Relaxed crystal structures

As2TeS2 (P21/c), relaxed in r2SCAN+rVV10:
{"group": "P2_1/n", "cell": {"a": 12.21, "b": 9.726, "c": 4.365, "beta": 90.27}, "sites": [["As", "4e", 0.2736, 0.1932, 0.8521], ["As", "4e", 0.4803, 0.3275, 0.3441], ["S", "4e", 0.4041, 0.1294, 0.5072], ["S", "4e", 0.3469, 0.3973, 0.006], ["Te", "4e", 0.1227, 0.3107, 0.5027]]}

Sb2TeS2 (P21/c), relaxed in r2SCAN+rVV10:
{"group": "P2_1/n", "cell": {"a": 13.159, "b": 10.059, "c": 4.327, "beta": 90.48}, "sites": [["Sb", "4e", 0.272, 0.178, 0.8794], ["Sb", "4e", 0.4845, 0.3285, 0.376], ["S", "4e", 0.4023, 0.117, 0.4884], ["S", "4e", 0.3499, 0.398, 0.9898], ["Te", "4e", 0.1255, 0.3102, 0.4906]]}

As4Te3S3 (P21), relaxed in r2SCAN+rVV10:
{"group": "P2_1", "cell": {"a": 12.383, "b": 10.024, "c": 4.379, "beta": 89.49}, "sites": [["As", "2a", 0.0268, 0.195, 0.6053], ["As", "2a", 0.2495, 0.3214, 0.1522], ["As", "2a", 0.5328, 0.3021, 0.12], ["As", "2a", 0.7363, 0.175, 0.6057], ["S", "2a", 0.1591, 0.1326, 0.2686], ["S", "2a", 0.6597, 0.3673, 0.7701], ["S", "2a", 0.6059, 0.1051, 0.272], ["Te", "2a", 0.1019, 0.4255, 0.7822], ["Te", "2a", 0.8776, 0.3121, 0.2623], ["Te", "2a", 0.3829, 0.1858, 0.787]]}

As4Te3S3 (P-1), relaxed in r2SCAN+rVV10:
{"group": "P-1", "cell": {"a": 12.386, "b": 9.977, "c": 4.385, "alpha": 91.21, "beta": 89.42, "gamma": 90.36}, "sites": [["As", "2i", 0.2737, 0.188, 0.8425], ["As", "2i", 0.4957, 0.3176, 0.3924], ["As", "2i", 0.7819, 0.2953, 0.367], ["As", "2i", 0.9853, 0.168, 0.8457], ["S", "2i", 0.4063, 0.127, 0.5033], ["S", "2i", 0.9095, 0.3608, 0.0202], ["S", "2i", 0.8537, 0.0977, 0.5122], ["Te", "2i", 0.3489, 0.4207, 0.0254], ["Te", "2i", 0.1256, 0.3045, 0.5042], ["Te", "2i", 0.6305, 0.1799, 0.028]]}

As4Te3S (C2/c), relaxed in r2SCAN+rVV10:
{"group": "C2/c", "cell": {"a": 11.381, "b": 8.889, "c": 9.868, "beta": 106.43}, "sites": [["As", "8f", 0.9774, 0.1795, 0.0625], ["As", "8f", 0.159, 0.3912, 0.3864], ["S", "4e", 0, 0.0261, 0.25], ["Te", "4e", 0, 0.5885, 0.25], ["Te", "8f", 0.1974, 0.2907, 0.1562]]}

Tl2TeS3 (Pnma), relaxed in r2SCAN+rVV10:
{"group": "Pnma", "cell": {"a": 7.507, "b": 7.124, "c": 14.432}, "sites": [["Tl", "4c", 0.6105, 0.25, 0.4536], ["Tl", "4c", 1.0096, 0.25, 0.7327], ["Te", "4c", 0.1103, 0.25, 0.448], ["S", "4c", 0.2848, 0.25, 0.5853], ["S", "8d", 0.2468, 0.9928, 0.3744]]}

As4Te3S3 (P21), relaxed in r2SCAN:
{"group": "P2_1", "cell": {"a": 12.399, "b": 10.38, "c": 4.521, "beta": 89.37}, "sites": [["As", "2a", 0.0284, 0.1975, 0.5983], ["As", "2a", 0.249, 0.3187, 0.1453], ["As", "2a", 0.5352, 0.3009, 0.112], ["As", "2a", 0.7361, 0.1777, 0.5982], ["S", "2a", 0.16, 0.1371, 0.2713], ["S", "2a", 0.6612, 0.3622, 0.7697], ["S", "2a", 0.6072, 0.1125, 0.272], ["Te", "2a", 0.1029, 0.4182, 0.7833], ["Te", "2a", 0.8787, 0.3081, 0.2673], ["Te", "2a", 0.3839, 0.1895, 0.7951]]}

As4Te3S3 (Pc), relaxed in r2SCAN+rVV10:
{"group": "Pn", "cell": {"a": 12.388, "b": 10, "c": 4.377, "beta": 89.52}, "sites": [["As", "2a", 0.2789, 0.9411, 0.8526], ["As", "2a", 0.4962, 0.0796, 0.3939], ["As", "2a", 0.7156, 0.548, 0.1249], ["As", "2a", 0.5076, 0.4295, 0.6366], ["S", "2a", 0.4116, 0.8861, 0.5124], ["S", "2a", 0.5891, 0.6187, 0.4722], ["S", "2a", 0.6358, 0.354, 0.9731], ["Te", "2a", 0.345, 0.176, 0.0277], ["Te", "2a", 0.1275, 0.0551, 0.5178], ["Te", "2a", 0.8649, 0.4297, 0.4663]]}

As4Te3S3 (P21/m), relaxed in r2SCAN+rVV10:
{"group": "P2_1/m", "cell": {"a": 11.831, "b": 3.774, "c": 11.411, "beta": 91.63}, "sites": [["As", "2e", 0.6384, 0.75, 0.4591], ["As", "2e", 0.5553, 0.25, 0.1509], ["As", "2e", 0.1404, 0.75, 0.0525], ["As", "2e", 0.059, 0.25, 0.3281], ["Te", "2e", 0.4384, 0.75, 0.3573], ["Te", "2e", 0.7287, 0.25, 0.3062], ["Te", "2e", 0.9308, 0.75, 0.1257], ["S", "2e", 0.6268, 0.75, 0.0477], ["S", "2e", 0.2016, 0.25, 0.1988], ["S", "2e", 0.1251, 0.75, 0.4374]]}
